Relaxed surfaces of FeGaAl (Pmmm)

Miller indices refer to the conventional cell with roughly a = 2.6 Å, b = 4.2 Å, c = 4.2 Å. A slab's termination, or an adsorbate's site, needn't be the most stable one. Unless it was free, the lattice is the bulk crystal's, which may come from another functional.

A (010) slab with Ga4 beyond the crystal's formula (6 Al, 6 Fe and 10 Ga atoms), relaxed in r2SCAN:
22
Lattice="2.5997 0 0 0 8.4791 0 0 0 35.169" pbc="T T F"
Ga 1.3 1.927 9.2
Ga 1.3 0.291 11.288
Ga 1.3 3.563 11.288
Al 1.3 6.166 13.222
Fe 0 4.052 13.385
Fe 0 8.281 13.385
Al 1.3 1.927 13.55
Ga 1.3 4.13 15.484
Ga 1.3 8.203 15.484
Al 1.3 1.927 17.534
Fe 0 4.047 17.585
Al 1.3 6.167 17.635
Fe 0 8.286 17.585
Ga 1.3 3.963 19.685
Ga 1.3 8.37 19.685
Al 1.3 6.167 21.619
Fe 0 4.042 21.784
Fe 0 8.292 21.784
Al 1.3 1.927 21.947
Ga 1.3 4.531 23.881
Ga 1.3 7.803 23.881
Ga 1.3 6.166 25.969

A (010) slab with Ga2 beyond the crystal's formula (6 Al, 6 Fe and 8 Ga atoms), relaxed in r2SCAN:
20
Lattice="2.5997 0 0 0 8.4791 0 0 0 26.7574" pbc="T T F"
Ga 1.3 0 7.03
Ga 1.3 4.24 7.03
Fe 0 0 9.187
Al 1.3 2.12 9.161
Fe 0 4.24 9.187
Al 1.3 6.359 9.161
Ga 1.3 0 11.284
Ga 1.3 4.24 11.284
Fe 0 0 13.379
Al 1.3 2.12 13.379
Fe 0 4.24 13.379
Al 1.3 6.359 13.379
Ga 1.3 0 15.473
Ga 1.3 4.24 15.473
Fe 0 0 17.57
Al 1.3 2.12 17.597
Fe 0 4.24 17.57
Al 1.3 6.359 17.597
Ga 1.3 0 19.727
Ga 1.3 4.24 19.727

A (010) slab with Al2Ga2 beyond the crystal's formula (14 Al, 12 Fe and 14 Ga atoms), relaxed in r2SCAN:
40
Lattice="5.1994 0 0 0 8.4791 0 0 0 30.9632" pbc="T T F"
Ga 3.9 5 9.143
Ga 3.9 7.803 9.119
Ga 1.3 4.323 9.151
Al 1.3 8.412 9.175
Al 3.9 2.116 11.054
Al 1.3 2.122 11.215
Fe 2.607 4.244 11.292
Fe 5.192 4.244 11.292
Al 1.3 6.361 11.292
Fe 0.004 8.478 11.295
Fe 2.596 8.478 11.295
Al 3.9 6.369 11.493
Ga 1.3 0.037 13.38
Ga 3.9 0.074 13.375
Ga 1.3 4.203 13.371
Ga 3.9 4.182 13.375
Fe 2.604 0.012 15.484
Fe 5.195 0.012 15.484
Al 1.3 2.123 15.468
Al 3.9 2.127 15.497
Fe 0.004 4.238 15.481
Fe 2.596 4.238 15.481
Al 1.3 6.366 15.495
Al 3.9 6.363 15.47
Ga 3.9 0.046 17.594
Ga 1.3 0.067 17.589
Ga 1.3 4.176 17.591
Ga 3.9 4.212 17.585
Al 1.3 6.36 19.474
Fe 0.007 0.006 19.672
Fe 2.593 0.006 19.672
Fe 2.604 4.251 19.67
Fe 5.196 4.251 19.67
Al 3.9 6.367 19.673
Al 3.9 2.127 19.752
Al 1.3 2.133 19.911
Al 3.9 4.317 21.79
Ga 1.3 4.924 21.846
Ga 1.3 7.731 21.822
Ga 3.9 8.406 21.813

A (010) slab with Fe2Ga6 beyond the crystal's formula (10 Al, 12 Fe and 16 Ga atoms, net moment 0.2 μB), relaxed in r2SCAN:
38
Lattice="2.5997 0 0 0 16.9581 0 0 0 26.7574" pbc="T T F"
Ga 1.3 0.149 7.038
Ga 1.3 4.251 6.953
Ga 1.3 12.924 6.998
Ga 1.3 6.527 8.883
Al 1.3 10.687 8.97
Fe 0 0.13 9.192
Al 1.3 2.245 9.156
Fe 0 4.369 9.155
Fe 0 8.59 9.236
Fe 0 12.855 9.162
Al 1.3 14.976 9.159
Ga 1.3 0.131 11.283
Ga 1.3 4.398 11.271
Ga 1.3 8.617 11.306
Ga 1.3 12.801 11.261
Fe 0 0.128 13.379
Al 1.3 2.258 13.379
Fe 0 4.378 13.379
Al 1.3 6.497 13.379
Fe 0 8.608 13.379
Al 1.3 10.717 13.379
Fe 0 12.835 13.379
Al 1.3 14.956 13.379
Ga 1.3 0.131 15.474
Ga 1.3 4.398 15.486
Ga 1.3 8.617 15.452
Ga 1.3 12.801 15.496
Fe 0 8.59 17.521
Fe 0 0.13 17.566
Al 1.3 2.245 17.601
Fe 0 4.369 17.602
Fe 0 12.855 17.596
Al 1.3 14.976 17.599
Al 1.3 10.687 17.787
Ga 1.3 6.527 17.875
Ga 1.3 0.149 19.719
Ga 1.3 4.251 19.805
Ga 1.3 12.924 19.76

A (010) slab (4 Al, 4 Fe and 4 Ga atoms, net moment 1.1 μB), relaxed in RPBE:
12
Lattice="2.6369 0 0 0 8.5383 0 0 0 22.6459" pbc="T T F"
Ga 1.318 0 6.814
Fe 0 0 8.924
Al 1.318 2.209 9.012
Al 1.318 6.329 9.012
Fe 0 4.269 9.525
Ga 1.318 0 11.042
Ga 1.318 4.269 11.604
Fe 0 0 13.121
Al 1.318 2.06 13.634
Al 1.318 6.478 13.634
Fe 0 4.269 13.722
Ga 1.318 4.269 15.832

A (010) slab with C added as an adsorbate (8 Al, 1 C, 8 Fe and 8 Ga atoms, net moment 0.3 μB), relaxed in RPBE with the first 14 atoms held:
25
Lattice="5.2738 0 0 0 8.5383 0 0 0 22.6459" pbc="T T F"
Ga 1.318 0 5.564
Ga 3.955 0 5.564
Fe 0 0 7.674
Fe 2.637 0 7.674
Al 1.318 2.209 7.762
Al 3.955 2.209 7.762
Al 1.318 6.329 7.762
Al 3.955 6.329 7.762
Fe 0 4.269 8.275
Fe 2.637 4.269 8.275
Ga 1.318 0 9.792
Ga 3.955 0 9.792
Ga 1.318 4.269 10.354
Ga 3.955 4.269 10.354
Fe 2.665 -0.001 11.95
Fe 5.245 -0.001 11.95
Al 1.318 2.095 12.345
Al 3.955 2.108 12.265
Al 1.318 6.442 12.346
Al 3.955 6.429 12.265
Fe 0.01 4.268 12.476
Fe 2.627 4.268 12.476
C 1.318 -0.001 13.067
Ga 1.318 4.266 14.617
Ga 3.955 4.268 14.579

A (010) slab (8 Al, 8 Fe and 8 Ga atoms, net moment 2.2 μB), relaxed in RPBE with the first 14 atoms held:
24
Lattice="5.2738 0 0 0 8.5383 0 0 0 22.6459" pbc="T T F"
Ga 1.318 0 5.564
Ga 3.955 0 5.564
Fe 0 0 7.674
Fe 2.637 0 7.674
Al 1.318 2.209 7.762
Al 3.955 2.209 7.762
Al 1.318 6.329 7.762
Al 3.955 6.329 7.762
Fe 0 4.269 8.275
Fe 2.637 4.269 8.275
Ga 1.318 0 9.792
Ga 3.955 0 9.792
Ga 1.318 4.269 10.354
Ga 3.955 4.269 10.354
Fe 0 8.535 11.868
Fe 2.637 8.535 11.868
Al 1.318 2.056 12.385
Al 3.955 2.057 12.387
Al 1.318 6.476 12.387
Al 3.955 6.475 12.383
Fe 0.001 4.266 12.474
Fe 2.636 4.266 12.474
Ga 1.318 4.255 14.584
Ga 3.955 4.28 14.581
